Relaxed structures from a DFT study of an adlayer of CH3O on Ni(111)

They can include metastable forms and reference structures, such as a clean host or a free molecule. Learned potentials proposed many of the starting structures, and made any amorphous part.

A slab (C9H27Ni64O9, net moment 43.7 μB), relaxed in rev-vdW-DF2 with the first 32 atoms held:
109
Lattice="9.8909 0 0 -4.9455 8.5658 0 0 0 25" pbc="T T F"
Ni 0 0 6
Ni 2.473 0 6
Ni 4.946 0 6
Ni 7.418 0 6
Ni -1.236 2.141 6
Ni 1.236 2.141 6
Ni 3.709 2.141 6
Ni 6.182 2.141 6
Ni -2.473 4.283 6
Ni 0 4.283 6
Ni 2.473 4.283 6
Ni 4.946 4.283 6
Ni -3.709 6.424 6
Ni -1.236 6.424 6
Ni 1.236 6.424 6
Ni 3.709 6.424 6
Ni 0 1.428 8.019
Ni 2.473 1.428 8.019
Ni 4.946 1.428 8.019
Ni 7.418 1.428 8.019
Ni -1.236 3.569 8.019
Ni 1.236 3.569 8.019
Ni 3.709 3.569 8.019
Ni 6.182 3.569 8.019
Ni -2.473 5.71 8.019
Ni 0 5.71 8.019
Ni 2.473 5.71 8.019
Ni 4.946 5.71 8.019
Ni -3.709 7.852 8.019
Ni -1.236 7.852 8.019
Ni 1.236 7.852 8.019
Ni 3.709 7.852 8.019
Ni 1.22 0.711 9.995
Ni 3.713 0.708 10.002
Ni 8.644 0.694 10.028
Ni 2.48 2.841 10.016
Ni 0 2.864 10.035
Ni 7.402 2.859 10.028
Ni 1.228 4.981 10.05
Ni 3.73 4.98 10.033
Ni 0.002 7.131 10.039
Ni 2.482 7.136 10.035
Ni 4.974 7.124 10.02
Ni 6.202 0.718 10.055
Ni 4.971 2.858 10.063
Ni -1.233 4.985 10.062
Ni 6.171 5.009 10.097
Ni -2.474 7.136 10.067
Ni -1.203 2.152 11.945
Ni 2.461 0.066 12.012
Ni 1.221 2.138 11.994
Ni 3.696 2.134 11.993
Ni -2.447 4.296 12.033
Ni 2.473 4.268 11.979
Ni -1.195 6.444 12.044
Ni 1.226 6.379 12.009
Ni 3.767 6.383 11.964
Ni -0.02 8.524 12.002
Ni 4.944 8.548 11.985
Ni 6.193 2.12 12.162
Ni 0.002 4.283 12.153
Ni 4.955 4.316 12.241
Ni 2.486 8.459 12.181
Ni -3.599 6.484 12.3
O 4.826 1.303 13.429
O 7.757 1.396 13.421
O 4.834 7.17 13.438
O 1.495 1.031 13.542
O 6.332 3.91 13.6
O 3.434 3.957 13.576
O 2.004 7.105 13.577
O -2.141 6.439 13.682
O 0.144 3.943 13.961
H -1.594 8.275 14.491
H 0.253 7.397 14.643
H -0.521 1.634 14.686
C 8.28 1.669 14.713
H 2.826 2.078 14.734
H 1.855 4.543 14.736
C 1.831 1.647 14.781
C 4.998 1.59 14.815
C 2.946 4.55 14.774
C -2.009 7.309 14.79
C 1.333 7.368 14.789
C 4.672 7.433 14.826
C 6.162 4.388 14.927
H 3.304 5.575 14.873
H 1.128 2.464 14.976
H 4.555 2.561 15.036
H 7.969 2.67 15.008
H -1.443 4.771 15.01
H 3.611 7.563 15.044
H 6.058 1.633 15.062
C -0.404 4.463 15.137
H 6.66 5.35 15.053
H -4.693 8.353 15.09
H 5.104 4.51 15.159
H 1.655 8.324 15.211
H -2.981 7.484 15.258
H 4.518 0.823 15.44
H 5.057 6.601 15.429
H 7.916 0.944 15.457
H 0.158 5.332 15.514
H 1.576 6.583 15.525
H 1.792 0.915 15.607
H -1.36 6.844 15.551
H 6.584 3.677 15.656
H 3.269 3.962 15.657
H -0.359 3.696 15.942

A slab (C10H30Ni64O10, net moment 43.9 μB), relaxed in rev-vdW-DF2 with the first 32 atoms held:
114
Lattice="9.8909 0 0 -4.9455 8.5658 0 0 0 25" pbc="T T F"
Ni 0 0 6
Ni 2.473 0 6
Ni 4.946 0 6
Ni 7.418 0 6
Ni -1.236 2.141 6
Ni 1.236 2.141 6
Ni 3.709 2.141 6
Ni 6.182 2.141 6
Ni -2.473 4.283 6
Ni 0 4.283 6
Ni 2.473 4.283 6
Ni 4.946 4.283 6
Ni -3.709 6.424 6
Ni -1.236 6.424 6
Ni 1.236 6.424 6
Ni 3.709 6.424 6
Ni 0 1.428 8.019
Ni 2.473 1.428 8.019
Ni 4.946 1.428 8.019
Ni 7.418 1.428 8.019
Ni -1.236 3.569 8.019
Ni 1.236 3.569 8.019
Ni 3.709 3.569 8.019
Ni 6.182 3.569 8.019
Ni -2.473 5.71 8.019
Ni 0 5.71 8.019
Ni 2.473 5.71 8.019
Ni 4.946 5.71 8.019
Ni -3.709 7.852 8.019
Ni -1.236 7.852 8.019
Ni 1.236 7.852 8.019
Ni 3.709 7.852 8.019
Ni 1.25 0.707 10.014
Ni 3.682 0.732 10.04
Ni 6.218 0.724 10.021
Ni 8.649 0.707 10.02
Ni 0.005 2.872 10.013
Ni 6.186 4.999 10.037
Ni 0.005 7.133 9.97
Ni 2.504 7.159 10.041
Ni 2.495 2.863 10.064
Ni 4.938 2.865 10.071
Ni 7.405 2.87 10.051
Ni -1.223 4.971 10.055
Ni 1.242 4.964 10.057
Ni 3.716 4.987 10.077
Ni 4.953 7.119 10.058
Ni -2.487 7.159 10.055
Ni -1.151 6.475 11.94
Ni 1.188 6.472 11.907
Ni 0.011 8.515 11.873
Ni 1.236 2.146 11.95
Ni 8.63 2.166 11.963
Ni 4.951 8.534 11.975
Ni 6.234 2.053 12.05
Ni -2.393 4.281 12.102
Ni 4.928 4.271 12.103
Ni -3.672 6.489 12.114
Ni 3.687 6.505 12.09
Ni 3.647 2.11 12.183
Ni 2.438 4.219 12.179
Ni 2.475 0.007 12.274
Ni 7.444 0.014 12.335
Ni 0.01 4.289 12.32
O -0.015 1.432 13.165
O 4.941 1.124 13.335
O -2.232 5.839 13.314
O 2.241 5.803 13.291
O 6.275 3.451 13.372
O 4.923 5.898 13.44
O 2.748 2.986 13.677
O -0.266 4.106 14.229
O -2.81 8.507 14.179
O 7.786 0.091 14.287
H -0.82 8.13 14.38
C 4.955 0.259 14.476
H 0.961 8.309 14.46
C 0.064 1.5 14.581
C 1.76 5.989 14.618
H 0.675 6.061 14.58
C 6.604 3.105 14.712
H 4.027 4.249 14.726
C -2.051 5.966 14.723
H 0.981 2.027 14.83
H 7.694 3.149 14.802
C 3.48 3.312 14.846
C 4.873 6.34 14.795
H 5.34 7.329 14.847
H -0.806 2.03 14.939
H 6.27 2.092 14.926
H -1.058 6.37 14.936
H 0.062 0.493 14.97
H 2.181 6.915 14.984
H 4.199 2.522 15.078
H 3.845 6.406 15.14
H -2.791 6.654 15.097
H -2.147 5 15.203
H 2.058 5.149 15.243
H 4.849 0.843 15.403
H 6.133 3.802 15.42
H 5.415 5.638 15.444
C 2.347 0.225 15.529
C -0.042 4.091 15.597
C 7.704 0.209 15.673
H 2.616 1.273 15.729
H 2.791 3.4 15.704
H 0.905 3.606 15.899
H 7.752 1.254 16.04
H -1.812 8.17 16.003
H 1.431 0.024 16.126
H -0.839 3.531 16.138
H -0.036 5.096 16.07
H 1.83 8.355 16.122
H 3.597 8.247 16.177

A slab (C10H30Ni64O10, net moment 43.1 μB), relaxed in rev-vdW-DF2 with the first 32 atoms held:
114
Lattice="9.8909 0 0 -4.9455 8.5658 0 0 0 25" pbc="T T F"
Ni 0 0 6
Ni 2.473 0 6
Ni 4.946 0 6
Ni 7.418 0 6
Ni -1.236 2.141 6
Ni 1.236 2.141 6
Ni 3.709 2.141 6
Ni 6.182 2.141 6
Ni -2.473 4.283 6
Ni 0 4.283 6
Ni 2.473 4.283 6
Ni 4.946 4.283 6
Ni -3.709 6.424 6
Ni -1.236 6.424 6
Ni 1.236 6.424 6
Ni 3.709 6.424 6
Ni 0 1.428 8.019
Ni 2.473 1.428 8.019
Ni 4.946 1.428 8.019
Ni 7.418 1.428 8.019
Ni -1.236 3.569 8.019
Ni 1.236 3.569 8.019
Ni 3.709 3.569 8.019
Ni 6.182 3.569 8.019
Ni -2.473 5.71 8.019
Ni 0 5.71 8.019
Ni 2.473 5.71 8.019
Ni 4.946 5.71 8.019
Ni -3.709 7.852 8.019
Ni -1.236 7.852 8.019
Ni 1.236 7.852 8.019
Ni 3.709 7.852 8.019
Ni 1.24 0.745 10.012
Ni 3.704 0.716 10.008
Ni 6.212 0.711 10.043
Ni 4.937 2.839 10.019
Ni 0.037 2.869 10.046
Ni 7.406 2.861 10.026
Ni 1.244 4.976 10.021
Ni 6.202 4.994 10.011
Ni -2.46 7.119 10.03
Ni 0.002 7.115 10.007
Ni 4.94 7.139 10.036
Ni 8.648 0.723 10.069
Ni 2.478 2.86 10.086
Ni -1.214 4.967 10.097
Ni 3.715 5.006 10.061
Ni 2.498 7.151 10.074
Ni 1.151 6.428 11.944
Ni -0.01 8.476 11.927
Ni 0.021 0.06 11.977
Ni 6.236 2.1 12.046
Ni -1.214 2.237 11.952
Ni 4.962 4.265 11.968
Ni -3.66 6.4 12.011
Ni -2.458 8.512 11.971
Ni 3.679 2.111 12.108
Ni -2.39 4.335 12.117
Ni 2.483 4.294 12.068
Ni -1.21 6.366 12.067
Ni 7.478 0.024 12.228
Ni 3.782 6.491 12.176
Ni 1.169 2.237 12.301
O 2.298 5.804 13.28
O 1.323 0.489 13.399
O 4.86 1.139 13.35
O 6.202 3.567 13.361
O 2.586 2.976 13.512
O -0.417 3.113 13.514
O 5.131 6.57 13.565
O 7.275 0.191 14.096
H 9.166 1.192 14.168
Ni -0.933 4.812 14.188
C 4.632 0.466 14.587
C -0.556 2.174 14.603
C 1.863 5.809 14.637
H 0.2 8.07 14.582
H 3.567 0.272 14.684
H 6.678 2.105 14.728
C 6.298 3.132 14.724
H 4.613 4.909 14.681
C 1.343 0.026 14.754
H 1.317 4.895 14.844
C 5.178 5.84 14.77
O -1.584 6.359 14.846
H 1.188 6.653 14.789
H -3.028 7.664 14.779
C 2.75 3.019 14.928
H 6.224 5.626 15.017
H -4.617 8.414 15.117
H 0.328 2.191 15.237
H 8.477 2.438 15.208
H 5.313 3.156 15.202
H 3.401 3.853 15.209
H 3.208 2.095 15.285
H 6.976 3.808 15.265
H 2.718 5.893 15.315
H 1.803 0.783 15.401
H 5 1.064 15.435
H 1.785 3.179 15.428
C 2.691 8.488 15.412
H 3.512 7.762 15.513
H 4.748 6.436 15.595
O -0.201 4.362 15.913
H 7.95 0.833 15.961
H 1.834 8.083 15.989
C -1.405 6.696 16.209
H -1.716 7.745 16.36
H -0.359 6.592 16.542
H -2.035 6.082 16.879
H -1.928 3.939 17.048
C -0.819 3.863 17.053
H -0.582 2.788 17.225
H -0.477 4.42 17.95

A slab (C10H30Ni64O10, net moment 44.2 μB), relaxed in rev-vdW-DF2 with the first 32 atoms held:
114
Lattice="9.8909 0 0 -4.9455 8.5658 0 0 0 25" pbc="T T F"
Ni 0 0 6
Ni 2.473 0 6
Ni 4.946 0 6
Ni 7.418 0 6
Ni -1.236 2.141 6
Ni 1.236 2.141 6
Ni 3.709 2.141 6
Ni 6.182 2.141 6
Ni -2.473 4.283 6
Ni 0 4.283 6
Ni 2.473 4.283 6
Ni 4.946 4.283 6
Ni -3.709 6.424 6
Ni -1.236 6.424 6
Ni 1.236 6.424 6
Ni 3.709 6.424 6
Ni 0 1.428 8.019
Ni 2.473 1.428 8.019
Ni 4.946 1.428 8.019
Ni 7.418 1.428 8.019
Ni -1.236 3.569 8.019
Ni 1.236 3.569 8.019
Ni 3.709 3.569 8.019
Ni 6.182 3.569 8.019
Ni -2.473 5.71 8.019
Ni 0 5.71 8.019
Ni 2.473 5.71 8.019
Ni 4.946 5.71 8.019
Ni -3.709 7.852 8.019
Ni -1.236 7.852 8.019
Ni 1.236 7.852 8.019
Ni 3.709 7.852 8.019
Ni 3.685 0.708 10.044
Ni 8.645 0.702 10.024
Ni 4.939 2.834 10.019
Ni 7.422 2.836 10.016
Ni -1.214 4.97 10.022
Ni 6.193 5.004 9.987
Ni 0.023 7.135 9.994
Ni 4.933 7.137 10.018
Ni -2.478 7.161 10.038
Ni 1.255 0.725 10.056
Ni 6.214 0.71 10.06
Ni 0.022 2.871 10.056
Ni 2.477 2.856 10.069
Ni 1.238 4.983 10.064
Ni 3.707 4.995 10.059
Ni 2.479 7.136 10.123
Ni -1.287 6.428 11.907
Ni -0.019 8.504 11.935
Ni 8.63 2.174 11.98
Ni -2.416 4.303 11.956
Ni 4.965 4.277 11.957
Ni -3.672 6.422 11.988
Ni 4.949 8.547 11.954
Ni 3.689 2.099 12.104
Ni 6.259 2.128 12.071
Ni 1.243 2.179 12.127
Ni 2.463 4.246 12.105
Ni 1.185 6.463 12.054
Ni 3.811 6.475 12.149
Ni 2.481 8.555 12.34
Ni -2.493 8.465 12.411
Ni -0.171 4.186 12.885
O -0.085 1.379 13.228
O 4.997 1.252 13.285
O 2.478 5.743 13.314
O 6.327 3.667 13.353
O -0.269 6.026 13.432
O 2.578 2.876 13.498
O 5.161 6.71 13.556
O 2.23 0.042 14.323
O 7.401 0.203 14.266
C -0.075 1.21 14.644
H 4.648 4.998 14.623
H -1.2 7.387 14.585
C 4.895 0.895 14.665
H 7.148 2.303 14.659
C 6.809 3.347 14.663
C 2.108 5.894 14.683
C 5.218 5.931 14.73
C -0.86 6.368 14.682
H 9.781 0.139 14.825
O 0.015 3.756 14.758
H 1.682 6.883 14.777
H 0.402 8.486 14.8
H 3.837 0.844 14.867
C 2.835 2.974 14.896
H -2.232 3.988 14.896
H 1.357 5.135 14.896
H -1.725 5.72 14.858
H 6.256 5.668 14.95
H -0.935 1.724 15.048
H 0.831 1.655 15.036
H 3.877 3.281 15.058
H 5.398 1.62 15.305
H 2.154 3.687 15.348
H 2.975 5.797 15.341
H 2.664 2.006 15.37
H 6.013 3.493 15.409
H -0.154 6.257 15.513
C 7.506 0.038 15.642
H 4.821 6.513 15.579
C -2.785 8.223 15.663
H -2.882 7.142 15.838
H 3.419 7.979 15.958
C -0.193 3.843 16.119
H 1.665 8.142 16.112
H 1.304 0.129 16.181
H 7.626 1.012 16.166
H -1.88 8.533 16.24
H -1.168 4.284 16.423
H -0.147 2.839 16.601
H 0.58 4.465 16.633

A slab (C10H30Ni64O10, net moment 44.5 μB), relaxed in rev-vdW-DF2 with the first 32 atoms held:
114
Lattice="9.8909 0 0 -4.9455 8.5658 0 0 0 25" pbc="T T F"
Ni 0 0 6
Ni 2.473 0 6
Ni 4.946 0 6
Ni 7.418 0 6
Ni -1.236 2.141 6
Ni 1.236 2.141 6
Ni 3.709 2.141 6
Ni 6.182 2.141 6
Ni -2.473 4.283 6
Ni 0 4.283 6
Ni 2.473 4.283 6
Ni 4.946 4.283 6
Ni -3.709 6.424 6
Ni -1.236 6.424 6
Ni 1.236 6.424 6
Ni 3.709 6.424 6
Ni 0 1.428 8.019
Ni 2.473 1.428 8.019
Ni 4.946 1.428 8.019
Ni 7.418 1.428 8.019
Ni -1.236 3.569 8.019
Ni 1.236 3.569 8.019
Ni 3.709 3.569 8.019
Ni 6.182 3.569 8.019
Ni -2.473 5.71 8.019
Ni 0 5.71 8.019
Ni 2.473 5.71 8.019
Ni 4.946 5.71 8.019
Ni -3.709 7.852 8.019
Ni -1.236 7.852 8.019
Ni 1.236 7.852 8.019
Ni 3.709 7.852 8.019
Ni 1.254 0.734 10.002
Ni 3.716 0.693 9.998
Ni 6.2 0.705 10.039
Ni 8.665 0.729 10.042
Ni 2.46 2.857 9.997
Ni 4.943 2.856 10.04
Ni 7.441 2.859 9.994
Ni 1.23 5.002 10.034
Ni 3.71 5.002 10.044
Ni 2.482 7.133 10.029
Ni 0.029 2.84 10.096
Ni -1.225 4.998 10.065
Ni 6.184 5.009 10.058
Ni -2.472 7.108 10.068
Ni 0.012 7.13 10.074
Ni 4.959 7.149 10.093
Ni 3.564 2.138 11.947
Ni 2.415 0.034 11.956
Ni 4.898 0.072 12.046
Ni 0.147 0.268 12.011
Ni 6.23 2.163 11.974
Ni 2.408 4.117 11.986
Ni 4.902 4.223 12.037
Ni 7.425 4.237 12.013
Ni 7.501 0.046 12.051
Ni -1.176 2.187 12.116
Ni 0.035 4.181 12.072
Ni 1.245 6.41 12.09
Ni 3.769 6.383 12.074
Ni -1.258 6.395 12.164
Ni 6.177 6.354 12.235
O 2.541 5.458 13.338
O 4.002 7.936 13.275
O 3.932 1.072 13.43
O -2.521 7.366 13.447
O 1.176 7.929 13.383
O 7.396 2.818 13.476
O -0.251 5.425 13.518
Ni 1.212 2.257 13.563
O 5.623 5.058 13.64
H 5.752 1.5 14.149
C 4.722 1.725 14.402
H 4.559 2.807 14.374
C 3.681 8.108 14.648
H 3.174 4.119 14.736
C 2.474 4.945 14.656
H -1.903 5.071 14.695
C 0.787 7.714 14.738
H 8.071 0.468 14.767
O -0.196 2.002 14.751
H 1.473 4.546 14.843
C -0.812 5.087 14.771
C -2.653 7.765 14.816
H -0.3 7.775 14.818
C 7.203 2.784 14.895
H 2.698 0.209 14.95
H -0.441 4.094 15.049
C 5.406 5.322 15.012
H 3.086 7.264 14.985
O 2.387 2.195 15.108
H 6.268 3.274 15.147
H 1.115 6.728 15.063
H -3.712 7.8 15.076
H 4.79 6.208 15.169
H 4.588 8.186 15.247
H 7.157 1.754 15.266
H 4.504 1.352 15.413
H -1.879 3.265 15.425
H 2.716 5.701 15.418
H 1.232 8.465 15.403
H 4.897 4.477 15.501
H 6.362 5.469 15.535
H -0.518 5.812 15.547
H -2.157 7.044 15.479
C -0.112 1.8 16.13
H 0.661 1.07 16.425
C 2.599 2.659 16.39
H 8.809 1.414 16.508
H 3.665 2.964 16.534
H 0.084 2.733 16.695
H 1.991 3.543 16.677
H 2.403 1.884 17.162

A slab (C11H33Ni64O11, net moment 44.4 μB), relaxed in rev-vdW-DF2 with the first 32 atoms held:
119
Lattice="9.8909 0 0 -4.9455 8.5658 0 0 0 25" pbc="T T F"
Ni 0 0 6
Ni 2.473 0 6
Ni 4.946 0 6
Ni 7.418 0 6
Ni -1.236 2.141 6
Ni 1.236 2.141 6
Ni 3.709 2.141 6
Ni 6.182 2.141 6
Ni -2.473 4.283 6
Ni 0 4.283 6
Ni 2.473 4.283 6
Ni 4.946 4.283 6
Ni -3.709 6.424 6
Ni -1.236 6.424 6
Ni 1.236 6.424 6
Ni 3.709 6.424 6
Ni 0 1.428 8.019
Ni 2.473 1.428 8.019
Ni 4.946 1.428 8.019
Ni 7.418 1.428 8.019
Ni -1.236 3.569 8.019
Ni 1.236 3.569 8.019
Ni 3.709 3.569 8.019
Ni 6.182 3.569 8.019
Ni -2.473 5.71 8.019
Ni 0 5.71 8.019
Ni 2.473 5.71 8.019
Ni 4.946 5.71 8.019
Ni -3.709 7.852 8.019
Ni -1.236 7.852 8.019
Ni 1.236 7.852 8.019
Ni 3.709 7.852 8.019
Ni 1.248 0.694 10.037
Ni 8.638 0.694 10.028
Ni 2.485 2.843 10.008
Ni -0.009 2.864 10.028
Ni 4.954 2.868 10.028
Ni -1.234 4.97 10.048
Ni 1.225 4.974 10.03
Ni 3.737 5.011 10.045
Ni 6.168 4.99 10.021
Ni 0.005 7.144 9.997
Ni -2.478 7.158 10.021
Ni 3.703 0.714 10.097
Ni 6.202 0.721 10.052
Ni 7.409 2.852 10.059
Ni 2.499 7.148 10.073
Ni 4.936 7.133 10.062
Ni 2.473 4.327 11.931
Ni 1.257 6.331 11.938
Ni -1.198 6.451 11.936
Ni 8.608 2.096 12
Ni 1.267 2.162 11.953
Ni 3.691 2.202 12.031
Ni 6.139 6.436 11.989
Ni 0.018 8.492 12.013
Ni 4.918 8.521 12.029
Ni 6.216 2.112 12.077
Ni -2.472 4.283 12.051
Ni 3.743 6.412 12.176
Ni 0.021 4.265 12.27
Ni -2.513 8.564 12.299
Ni 2.688 8.47 13.022
O 0.029 1.464 13.24
O 4.899 1.375 13.287
O -2.428 5.88 13.254
O 3.473 3.644 13.392
O 1.014 7.503 13.364
O 6.389 3.494 13.496
Ni 4.977 4.736 14.015
O 3.907 6.274 14.103
O 2.431 0.074 14.256
H 2.654 1.994 14.319
H 1.647 3.477 14.306
O -0.009 4.373 14.255
H 7.409 1.951 14.433
C 2.654 3.082 14.441
H -1.637 3.53 14.36
H -0.739 7.803 14.38
C 7.293 3.034 14.521
H 2.067 5.361 14.523
H 0.013 6.181 14.516
C 0.196 7.254 14.52
C 0.067 1.376 14.666
C 4.965 1.511 14.716
C -2.649 5.967 14.667
H -3.575 6.524 14.843
O 7.547 0.215 14.938
H 0.012 0.325 14.935
H 0.986 1.818 15.025
H 4.978 2.568 14.976
C 2.833 5.972 15.009
H 4.098 1.037 15.149
H 5.88 1.023 15.06
H -0.768 1.926 15.08
H -2.723 4.984 15.113
H -1.819 6.475 15.145
H 2.384 6.906 15.311
H 3.056 3.363 15.418
H 0.709 7.592 15.424
H 6.864 3.264 15.507
C 2.335 0.024 15.646
C 0.044 4.305 15.657
H 3.254 5.466 15.883
H 0.86 3.663 16.04
O 5.237 4.511 15.972
H -3.507 8.06 16.021
H 2.308 1.037 16.107
H -0.895 3.91 16.093
H 0.201 5.302 16.118
H -1.739 8.084 16.118
C 7.926 0.194 16.275
H 3.869 8.125 16.476
H 8.158 1.21 16.664
H 2.158 8.361 16.911
H 4.745 2.774 17.053
C 4.688 3.887 17.082
H 3.62 4.149 17.276
H 5.244 4.205 17.988

A slab (C11H33Ni64O11, net moment 41.7 μB), relaxed in rev-vdW-DF2 with the first 32 atoms held:
119
Lattice="9.8909 0 0 -4.9455 8.5658 0 0 0 25" pbc="T T F"
Ni 0 0 6
Ni 2.473 0 6
Ni 4.946 0 6
Ni 7.418 0 6
Ni -1.236 2.141 6
Ni 1.236 2.141 6
Ni 3.709 2.141 6
Ni 6.182 2.141 6
Ni -2.473 4.283 6
Ni 0 4.283 6
Ni 2.473 4.283 6
Ni 4.946 4.283 6
Ni -3.709 6.424 6
Ni -1.236 6.424 6
Ni 1.236 6.424 6
Ni 3.709 6.424 6
Ni 0 1.428 8.019
Ni 2.473 1.428 8.019
Ni 4.946 1.428 8.019
Ni 7.418 1.428 8.019
Ni -1.236 3.569 8.019
Ni 1.236 3.569 8.019
Ni 3.709 3.569 8.019
Ni 6.182 3.569 8.019
Ni -2.473 5.71 8.019
Ni 0 5.71 8.019
Ni 2.473 5.71 8.019
Ni 4.946 5.71 8.019
Ni -3.709 7.852 8.019
Ni -1.236 7.852 8.019
Ni 1.236 7.852 8.019
Ni 3.709 7.852 8.019
Ni 6.209 0.73 10.042
Ni 8.643 0.7 10.001
Ni 2.486 2.847 9.979
Ni -0.006 2.864 10.045
Ni 4.937 2.866 10.024
Ni 7.409 2.863 10.048
Ni -1.227 4.975 10.039
Ni 1.225 4.995 10.035
Ni 6.167 4.988 10.026
Ni -2.491 7.147 10.032
Ni 0.019 7.151 9.998
Ni 1.24 0.691 10.065
Ni 3.711 0.691 10.076
Ni 3.732 5.016 10.082
Ni 4.932 7.116 10.083
Ni 2.506 7.154 10.073
Ni 2.483 4.31 11.939
Ni -1.165 6.47 11.917
Ni 1.217 2.142 11.958
Ni 3.657 2.139 12.008
Ni 8.63 2.095 11.976
Ni 6.172 2.19 12.023
Ni -2.446 4.3 12.036
Ni 1.289 6.359 11.961
Ni 6.107 6.408 12.038
Ni 0.056 8.509 12.017
Ni 4.868 8.517 12.008
Ni 0.001 4.259 12.273
Ni 3.705 6.359 12.29
Ni -2.574 8.523 12.287
O -2.366 5.909 13.244
O 4.893 1.417 13.258
O 2.415 2.967 13.265
O 1.103 7.523 13.431
O 9.089 0.945 13.481
O 6.275 3.603 13.453
Ni 2.651 8.503 13.625
Ni 5.049 4.943 13.957
O 2.268 0.093 14.214
O -0.172 4.27 14.245
H -1.754 3.324 14.289
O 3.876 6.277 14.281
H -0.734 7.778 14.313
H 7.042 1.906 14.364
H -0.011 6.126 14.395
H 0.774 1.733 14.506
C 7.108 2.991 14.463
C 0.179 7.197 14.486
C 2.484 3.413 14.612
C -0.181 1.27 14.728
C 4.718 1.551 14.677
H 1.844 4.284 14.685
C -2.521 5.95 14.661
H 3.691 1.282 14.874
H 3.51 3.67 14.858
H -3.468 6.444 14.884
H 4.906 2.574 14.987
H -2.511 4.947 15.06
H -1.713 6.502 15.129
H 5.427 0.899 15.193
H -0.054 0.338 15.281
H -0.828 1.949 15.279
H 2.146 2.63 15.299
H 2.051 6.277 15.283
H 0.626 7.477 15.449
O 7.143 0.145 15.479
H 6.729 3.262 15.453
C 3.11 6.176 15.5
C 2.218 0.018 15.601
C -0.137 4.24 15.642
O 5.155 4.381 15.795
H 3.296 5.22 15.992
H -3.513 7.907 15.991
H 2.014 1.003 16.076
H 0.511 3.449 16.062
H -1.141 4.065 16.081
H 0.223 5.195 16.081
H -1.773 8.236 16.053
H 3.417 6.986 16.166
C 7.579 0.68 16.683
H 7.616 1.789 16.71
C 5.604 5.092 16.907
H 5.3 6.159 16.917
H 8.576 0.314 17.015
H 6.71 5.067 17.028
H 6.857 0.375 17.471
H 5.172 4.632 17.818

A slab (C11H33Ni64O11, net moment 43.7 μB), relaxed in rev-vdW-DF2 with the first 32 atoms held:
119
Lattice="9.8909 0 0 -4.9455 8.5658 0 0 0 25" pbc="T T F"
Ni 0 0 6
Ni 2.473 0 6
Ni 4.946 0 6
Ni 7.418 0 6
Ni -1.236 2.141 6
Ni 1.236 2.141 6
Ni 3.709 2.141 6
Ni 6.182 2.141 6
Ni -2.473 4.283 6
Ni 0 4.283 6
Ni 2.473 4.283 6
Ni 4.946 4.283 6
Ni -3.709 6.424 6
Ni -1.236 6.424 6
Ni 1.236 6.424 6
Ni 3.709 6.424 6
Ni 0 1.428 8.019
Ni 2.473 1.428 8.019
Ni 4.946 1.428 8.019
Ni 7.418 1.428 8.019
Ni -1.236 3.569 8.019
Ni 1.236 3.569 8.019
Ni 3.709 3.569 8.019
Ni 6.182 3.569 8.019
Ni -2.473 5.71 8.019
Ni 0 5.71 8.019
Ni 2.473 5.71 8.019
Ni 4.946 5.71 8.019
Ni -3.709 7.852 8.019
Ni -1.236 7.852 8.019
Ni 1.236 7.852 8.019
Ni 3.709 7.852 8.019
Ni 3.709 0.689 10.025
Ni 6.207 0.708 10.004
Ni 4.947 2.847 9.999
Ni 2.45 2.853 10.012
Ni 7.434 2.856 10
Ni -1.233 5.005 9.993
Ni 1.231 5.001 10.038
Ni 3.704 5.003 10.002
Ni 6.195 5.022 10.025
Ni 0.026 7.117 10.044
Ni 1.241 0.694 10.078
Ni 8.679 0.688 10.11
Ni 0.001 2.809 10.074
Ni 2.498 7.13 10.075
Ni 4.966 7.143 10.075
Ni -2.476 7.157 10.099
Ni 3.738 2.175 11.926
Ni 4.935 4.237 11.926
Ni 4.943 0.021 11.962
Ni 6.156 2.161 11.963
Ni 0.001 4.22 11.992
Ni -2.454 4.303 11.976
Ni 2.45 4.255 11.992
Ni -1.193 6.414 12.04
Ni 1.105 2.069 12.115
Ni 8.609 2.102 12.128
Ni 3.779 6.513 12.076
Ni 2.547 8.555 12.073
Ni 2.501 0.014 12.191
Ni 1.285 6.355 12.198
Ni -3.671 6.491 12.215
O 2.598 1.649 13.339
O 4.963 5.491 13.323
O -1.163 4.924 13.374
O 1.097 7.955 13.375
O 7.193 2.531 13.505
Ni 9.449 0.375 13.584
O 2.089 5.157 13.631
O -2.546 7.303 13.645
H 0.951 3.617 14.497
C 3.142 1.87 14.646
H 3.587 2.87 14.681
C -1.521 4.734 14.74
C 4.875 5.069 14.68
H -0.13 6.99 14.71
C 0.756 7.635 14.724
O 3.859 7.631 14.744
H 3.923 1.128 14.836
O 0.038 1.779 14.78
C 6.883 1.976 14.774
H 5.316 4.066 14.771
C 1.497 4.535 14.764
H -2.611 4.715 14.832
H 7.344 0.986 14.885
H 5.795 1.9 14.897
H 3.823 5.056 14.964
C -2.792 7.635 15.005
H -1.099 3.782 15.076
H -3.581 8.395 15.089
H 1.606 7.121 15.179
H 0.824 5.229 15.276
H 5.398 5.769 15.335
H 0.524 8.541 15.298
H 2.356 1.787 15.4
H -1.132 5.555 15.359
H 2.284 4.268 15.492
H -1.873 8.011 15.477
H 7.27 2.635 15.568
H -3.1 6.742 15.565
C 3.762 7.593 16.13
C 0.05 1.833 16.168
H 3.318 6.625 16.45
H 0.427 2.824 16.504
H -0.959 1.704 16.624
H 4.742 7.679 16.646
H 3.109 8.388 16.551
H 0.7 1.072 16.651
H 5.526 3.733 17.214
O 4.613 1.294 17.382
H 6.863 4.885 17.575
H 7.68 2.742 17.772
C 6.241 4.071 17.984
H 6.306 0.396 18.075
C 5.387 0.999 18.269
O 7.044 2.989 18.469
H 5.677 4.457 18.842
H 5.2 1.269 19.333
